Relaxed structures from a DFT study of these cases:
- solid Co(nbd)(C5H5); molecular crystal, 8 formula units per primitive cell, an ordered model of a disordered crystal
- gaseous Co(nbd)(C5H5); 8 formula units per primitive cell, an ordered model of a disordered crystal

They can include metastable forms, forms that only their symmetry keeps from distorting, and reference structures, such as a clean host or a free molecule. Many lattices were held, and may come from another functional.

The crystal (CoC12H13), relaxed in rev-vdW-DF2 with the lattice free:
{"group": "C2/c", "cell": {"a": 34.312, "b": 5.843, "c": 23.852, "beta": 131.39}, "sites": [["C", "8f", 0.0091, 0.263, 0.3526], ["C", "8f", 0.0115, 0.1114, 0.6468], ["C", "8f", 0.0149, 0.0182, 0.9263], ["C", "8f", 0.016, 0.0647, 0.1928], ["C", "8f", 0.0281, 0.2124, 0.426], ["C", "8f", 0.0822, 0.4898, 0.602], ["C", "8f", 0.0861, 0.2434, 0.868], ["C", "8f", 0.1034, 0.264, 0.6303], ["C", "8f", 0.1045, 0.2912, 0.9407], ["C", "8f", 0.116, 0.3857, 0.0974], ["C", "8f", 0.1183, 0.1226, 0.4053], ["C", "8f", 0.1284, 0.0958, 0.8804], ["C", "8f", 0.1366, 0.075, 0.4777], ["C", "8f", 0.1398, 0.2675, 0.2562], ["C", "8f", 0.1485, 0.4942, 0.2841], ["C", "8f", 0.1506, 0.25, 0.6448], ["C", "8f", 0.1575, 0.1715, 0.9959], ["C", "8f", 0.1589, 0.4666, 0.6254], ["C", "8f", 0.1784, 0.1909, 0.9553], ["C", "8f", 0.1933, 0.1496, 0.3073], ["C", "8f", 0.2072, 0.4883, 0.8518], ["C", "8f", 0.2163, 0.2824, 0.2793], ["C", "8f", 0.2204, 0.2656, 0.3837], ["C", "8f", 0.225, 0.4904, 0.8072], ["Co", "8f", 0.0612, 0.0084, 0.8989], ["Co", "8f", 0.1545, 0.4793, 0.2061], ["H", "8f", 0.0144, 0.4238, 0.3353], ["H", "8f", 0.0234, 0.1083, 0.9733], ["H", "8f", 0.0262, 0.2855, 0.6644], ["H", "8f", 0.0343, 0.049, 0.2512], ["H", "8f", 0.0468, 0.4442, 0.0875], ["H", "8f", 0.0498, 0.3279, 0.4738], ["H", "8f", 0.0563, 0.3376, 0.8164], ["H", "8f", 0.0866, 0.1295, 0.6401], ["H", "8f", 0.0917, 0.4281, 0.9562], ["H", "8f", 0.1026, 0.1782, 0.2196], ["H", "8f", 0.1104, 0.2121, 0.0765], ["H", "8f", 0.111, 0.2912, 0.3802], ["H", "8f", 0.1192, 0.3887, 0.7728], ["H", "8f", 0.1273, 0.0778, 0.8336], ["H", "8f", 0.1454, 0.1988, 0.519], ["H", "8f", 0.1765, 0.1026, 0.6676], ["H", "8f", 0.1829, 0.2243, 0.0546], ["H", "8f", 0.1866, 0.3699, 0.951], ["H", "8f", 0.1924, 0.4907, 0.1315], ["H", "8f", 0.1934, 0.0378, 0.8045], ["H", "8f", 0.2022, 0.2221, 0.4069], ["H", "8f", 0.2127, 0.082, 0.9802], ["H", "8f", 0.2202, 0.3445, 0.8901], ["H", "8f", 0.2342, 0.2024, 0.2598], ["H", "8f", 0.2374, 0.2676, 0.5746], ["H", "8f", 0.2492, 0.1374, 0.1867]]}

A free molecule (12 C, 1 Co and 13 H atoms), relaxed in rev-vdW-DF2:
26
pbc="F F F"
H 2.752 1.363 -1.854
H 1.776 2.807 -1.356
H 2.556 1.439 0.839
H 0.24 1.138 -2.824
H 0.029 2 1.431
H 2.152 -1.139 0.347
H -1.423 1.815 -0.87
H 0.701 -1.327 -1.955
H -3.009 0.353 1.041
H -1.229 -0.173 3.011
H -2.718 -1.528 -0.897
H 0.228 -2.326 2.267
H -0.653 -3.132 -0.162
C 1.854 1.707 -1.315
C 1.772 1.154 0.127
C 0.563 0.997 -1.786
C 0.321 1.481 0.517
C 1.558 -0.349 -0.115
C -0.439 1.383 -0.684
C 0.799 -0.448 -1.316
C -2.297 -0.471 1.048
C -1.352 -0.747 2.095
C -2.136 -1.45 0.018
C -0.588 -1.877 1.705
C -1.058 -2.303 0.415
Co -0.402 -0.366 0.273
